Relaxed surfaces of Ta2C2ZrSn (R-3m)

Miller indices refer to the conventional cell with roughly a = 3.2 Å, c = 60.7 Å. A slab's termination, or an adsorbate's site, needn't be the most stable one. Unless it was free, the lattice is the bulk crystal's, which may come from another functional.

A (0001) slab (4 C, 2 Sn, 4 Ta and 2 Zr atoms), relaxed in r2SCAN:
12
Lattice="3.2207 0 0 -1.6104 2.7892 0 0 0 32.2997" pbc="T T F"
Sn 0 0 7.323
Zr 1.61 0.93 9.961
C 0 1.859 11.218
Ta 0 0 12.49
C 1.61 0.93 13.797
Ta 0 1.859 14.938
Ta 0 0 17.362
C 1.61 0.93 18.502
Ta 0 1.859 19.809
C 0 0 21.081
Zr 1.61 0.93 22.339
Sn 0 1.859 24.977

A (0 1 -1 11) slab (20 C, 10 Sn, 20 Ta and 10 Zr atoms), relaxed in r2SCAN with the first 20 atoms held:
60
Lattice="3.2207 0 0 1.6104 22.6323 0 0 0 26.7907" pbc="T T F"
Ta 1.61 15.152 11.32
Sn 3.221 9.454 11.56
C 3.221 13.613 11.582
Zr 1.61 12.037 11.826
Zr 3.221 3.033 12.476
C 1.61 1.457 12.72
Sn 1.61 5.616 12.742
Ta 1.61 22.55 12.983
C 3.221 20.957 13.218
Ta 3.221 16.937 13.266
Ta 1.61 19.504 13.524
C 1.61 15.484 13.573
Ta 3.221 13.892 13.808
Sn 1.61 8.194 14.048
C 1.61 12.352 14.07
Zr 3.221 10.776 14.314
Zr 1.61 1.773 14.965
C 3.221 0.197 15.209
Sn 3.221 4.355 15.231
Ta 3.221 21.289 15.471
Zr 3.22 5.384 7.452
Sn 1.609 8.103 7.477
C 1.61 3.856 7.668
Ta 3.221 2.384 8.178
C 1.61 0.767 8.254
C 1.611 17.984 8.605
Ta 3.221 19.392 8.554
Sn 1.611 10.863 8.681
Ta 1.61 22.023 8.668
C 1.61 14.916 9.023
Ta 3.22 16.455 9.013
Zr 3.221 13.39 9.267
Zr 1.61 4.348 10.01
Sn 3.222 6.974 10.062
C 3.221 2.713 10.235
Ta 1.61 1.177 10.563
C 1.61 22.214 10.764
Ta 1.61 18.195 10.886
C 3.221 16.719 11.1
Ta 3.221 20.729 11.076
Ta 1.61 15.712 15.715
C 1.61 19.723 15.691
Ta 3.221 18.247 15.904
C 3.221 14.227 16.027
Ta 1.61 12.632 16.228
C 3.221 11.096 16.556
Sn 3.219 6.836 16.729
Zr 1.61 9.461 16.78
Zr 3.221 0.419 17.523
Ta 1.611 19.986 17.778
C 3.221 21.525 17.767
Sn 1.61 2.946 18.11
Ta 3.221 14.419 18.123
Ta 1.61 17.05 18.237
C 3.221 18.458 18.185
C 1.61 13.043 18.537
Ta 3.221 11.426 18.612
C 1.611 9.953 19.123
Sn 1.612 5.706 19.314
Zr 3.221 8.425 19.339

A (01-18) slab (16 C, 8 Sn, 16 Ta and 8 Zr atoms), relaxed in r2SCAN with the first 20 atoms held:
48
Lattice="3.2207 0 0 0 21.5162 0 0 0 26.4337" pbc="T T F"
Zr 1.61 12.781 11.047
Sn 0 10.186 11.082
C 0 0.287 11.398
Ta 0 17.816 11.911
Ta 1.61 20.395 11.871
C 1.61 16.408 12.383
Zr 0 3.914 12.735
Sn 1.61 6.51 12.7
Ta 0 14.853 12.802
C 1.61 2.376 13.159
C 1.61 13.355 13.24
Ta 0 0.877 13.598
Sn 1.61 9.221 13.699
Zr 0 11.817 13.665
C 1.61 20.839 14.016
Ta 1.61 16.852 14.529
Ta 0 19.431 14.488
C 0 15.444 15.001
Sn 0 5.545 15.317
Zr 1.61 2.949 15.352
Zr 0 5.52 7.459
C 1.61 4.091 7.857
Ta 0 2.705 8.551
C 1.61 1.127 8.787
Ta 0 21.338 9.35
Ta 1.61 18.694 9.507
Sn 0 7.578 9.619
C 0 17.288 9.717
Zr 1.61 4.9 10.107
Ta 1.61 15.812 10.346
C 0 14.273 10.549
C 0 3.321 10.554
Ta 1.61 1.837 11.047
Ta 1.61 13.89 15.353
C 0 1.443 15.827
C 0 12.403 15.856
Ta 1.61 21.434 16.049
Zr 1.61 10.819 16.285
Sn 0 8.216 16.476
C 0 19.955 16.687
Ta 1.61 18.55 16.892
Ta 0 15.899 17.053
C 1.61 14.589 17.621
Ta 0 12.994 17.864
Sn 1.61 4.687 18.119
C 1.61 11.606 18.546
Zr 0 10.117 18.94
Sn 1.61 7.475 19.141

A (01-15) slab (16 C, 8 Sn, 16 Ta and 8 Zr atoms), relaxed in r2SCAN with the first 22 atoms held:
48
Lattice="3.2207 0 0 1.6104 20.718 0 0 0 28.5148" pbc="T T F"
C 3.221 1.049 12.069
C 1.61 14.245 12.245
Sn 1.61 7.386 12.574
Ta 3.221 20.43 12.715
Zr 3.221 4.815 12.936
Zr 3.221 12.773 12.86
Ta 1.61 17.877 13.081
Sn 1.61 10.203 13.223
C 1.61 3.344 13.552
C 3.221 16.54 13.728
Ta 3.221 1.913 14.176
Ta 1.61 15.05 14.339
C 1.61 0.423 14.787
C 3.221 13.619 14.963
Sn 3.221 6.76 15.292
Ta 1.61 19.804 15.433
Zr 1.61 12.147 15.579
Zr 1.61 4.19 15.654
Ta 3.221 17.251 15.8
Sn 3.221 9.577 15.941
C 3.221 2.718 16.27
C 1.61 15.914 16.446
Zr 3.221 5.732 7.485
C 1.61 4.373 8.077
Ta 3.22 3.08 8.937
C 1.61 1.548 9.372
Sn 3.221 8.019 9.37
Ta 3.221 0.324 10.096
Zr 1.61 5.451 10.204
Sn 3.221 10.775 10.379
Ta 3.221 18.445 10.585
C 3.221 3.946 10.847
C 1.61 17.08 10.967
Ta 1.61 2.539 11.521
Ta 3.221 15.701 11.793
Ta 1.61 1.262 16.722
Ta 3.221 14.423 16.994
C 1.61 20.601 17.548
C 1.61 13.016 17.668
Ta 3.221 19.236 17.93
Sn 1.61 6.188 18.135
Zr 3.221 11.512 18.311
Ta 1.61 16.638 18.418
Sn 1.61 8.943 19.145
C 3.221 15.415 19.143
Ta 1.611 13.883 19.578
C 3.221 12.59 20.438
Zr 1.61 11.231 21.029

A (10-11) slab (16 C, 8 Sn, 16 Ta and 8 Zr atoms), relaxed in r2SCAN:
48
Lattice="3.2207 0 0 -1.6104 20.2111 0 0 0 29.5043" pbc="T T F"
Zr 0 5.903 7.602
C 1.61 4.775 8.52
Sn 0 8.718 8.786
Ta 0 3.818 9.748
Ta 1.61 19.186 10.123
Zr 1.61 6.382 10.267
C 1.61 2.526 10.556
C 0 18 10.714
C 0 5.195 11.368
Ta 0 1.451 11.515
Sn 1.61 11.743 11.591
Sn 1.61 8.911 11.814
Ta 1.61 16.873 11.811
Ta 1.61 4.009 12.392
C 0 15.519 12.528
Ta 0 19.285 12.636
Zr 0 6.609 13.15
C 0 2.685 13.28
Zr 1.61 14.272 13.385
C 1.61 18.069 13.527
Ta 1.61 1.521 14.227
C 1.61 5.366 14.174
Sn 0 11.832 14.453
Ta 0 16.787 14.468
Ta 0 4.066 15.037
Sn 0 9.021 15.052
C 1.61 15.487 15.33
Ta 1.61 19.332 15.277
C 1.61 2.784 15.977
Zr 1.61 6.581 16.119
C 0 18.167 16.224
Zr 0 14.244 16.355
Ta 0 1.568 16.869
C 0 5.334 16.976
Ta 1.61 16.843 17.112
Ta 1.61 3.98 17.693
Sn 1.61 11.941 17.691
Sn 1.61 9.109 17.913
Ta 0 19.402 17.989
C 0 15.658 18.136
C 0 2.853 18.79
C 1.61 18.327 18.948
Zr 1.61 14.471 19.237
Ta 1.61 1.666 19.382
Ta 0 17.035 19.756
Sn 0 12.134 20.718
C 1.61 16.078 20.984
Zr 0 14.949 21.902

A (10-11) slab (24 C, 12 Sn, 24 Ta and 12 Zr atoms), relaxed in r2SCAN:
72
Lattice="3.2207 0 0 -1.6104 20.2111 0 0 0 35.0769" pbc="T T F"
Zr 0 5.704 7.516
C 1.61 4.608 8.475
Sn 0 8.54 8.592
Ta 0 3.692 9.726
Zr 1.61 6.263 10.182
Ta 1.61 19.219 10.176
C 1.61 2.44 10.601
C 0 18.054 10.785
C 0 5.096 11.307
Sn 1.61 11.776 11.44
Ta 0 1.421 11.607
Sn 1.61 8.881 11.619
Ta 1.61 16.92 11.87
Ta 1.61 3.956 12.397
C 0 15.559 12.549
Ta 0 19.31 12.727
Zr 0 6.559 13.02
C 0 2.682 13.361
Zr 1.61 14.31 13.385
C 1.61 18.107 13.605
C 1.61 5.342 14.102
Ta 1.61 1.549 14.34
Sn 0 11.859 14.278
Ta 0 16.823 14.524
Sn 0 9.033 14.679
Ta 0 4.108 15.109
C 1.61 15.524 15.363
Ta 1.61 19.358 15.361
Zr 1.61 6.707 15.887
C 1.61 2.834 16.096
Zr 0 14.251 16.311
C 0 18.168 16.283
C 0 5.485 16.906
Ta 0 1.667 17.041
Ta 1.61 16.87 17.22
Sn 1.61 11.951 17.411
Sn 1.61 9.158 17.666
Ta 1.61 4.24 17.856
Ta 0 19.442 18.036
C 0 15.624 18.171
C 0 2.941 18.794
Zr 0 6.858 18.766
C 1.61 18.275 18.981
Zr 1.61 14.402 19.19
Ta 1.61 1.752 19.716
C 1.61 5.586 19.714
Ta 0 17.002 19.968
Sn 0 12.077 20.397
Ta 0 4.287 20.553
Ta 1.61 19.56 20.737
Sn 0 9.251 20.799
C 1.61 15.768 20.975
C 1.61 3.002 21.472
Zr 1.61 6.799 21.692
C 0 18.427 21.716
Zr 0 14.55 22.057
Ta 0 1.8 22.349
C 0 5.55 22.528
Ta 1.61 17.153 22.68
Ta 1.61 4.189 23.207
Sn 1.61 12.228 23.458
Ta 0 19.689 23.47
Sn 1.61 9.334 23.637
C 0 16.013 23.77
C 0 3.056 24.291
C 1.61 18.669 24.476
Ta 1.61 1.89 24.901
Zr 1.61 14.846 24.895
Ta 0 17.418 25.351
Sn 0 12.57 26.485
C 1.61 16.501 26.602
Zr 0 15.405 27.561

A (01-18) slab (16 C, 8 Sn, 16 Ta and 8 Zr atoms), relaxed in r2SCAN with the first 20 atoms held:
48
Lattice="3.2207 0 0 0 21.5162 0 0 0 25.4285" pbc="T T F"
Zr 1.61 2.949 10.941
Sn 0 5.545 10.906
Ta 1.61 13.889 11.008
C 0 1.412 11.365
C 0 12.39 11.446
Ta 1.61 21.429 11.804
Sn 0 8.257 11.905
Zr 1.61 10.853 11.871
C 0 19.875 12.222
Ta 0 15.888 12.735
Ta 1.61 18.467 12.694
C 1.61 14.48 13.207
Sn 1.61 4.581 13.523
Zr 0 1.985 13.558
Ta 0 12.925 13.625
C 1.61 0.448 13.982
C 1.61 11.426 14.063
Ta 0 20.465 14.421
Sn 1.61 7.293 14.522
Zr 0 9.889 14.488
Ta 0 17.675 7.877
C 1.61 16.352 7.988
Sn 1.61 6.43 8.149
Zr 0 3.794 8.34
Ta 0 14.893 8.586
C 1.61 2.289 8.666
C 1.61 13.364 8.765
Sn 1.61 9.297 8.927
Zr 0 11.893 9.182
Ta 0 0.868 9.329
C 1.61 20.835 9.577
Ta 0 19.454 10.078
Ta 1.61 16.84 10.25
C 0 15.397 10.633
C 1.61 18.957 14.796
Ta 0 17.515 15.178
Ta 1.61 14.9 15.351
C 0 13.52 15.852
Ta 1.61 11.97 16.099
Zr 1.61 0.945 16.246
Sn 0 3.541 16.501
C 0 20.99 16.664
C 0 10.55 16.762
Ta 1.61 19.461 16.843
Zr 1.61 9.044 17.088
Sn 0 6.408 17.279
C 0 18.003 17.44
Ta 1.61 16.679 17.552
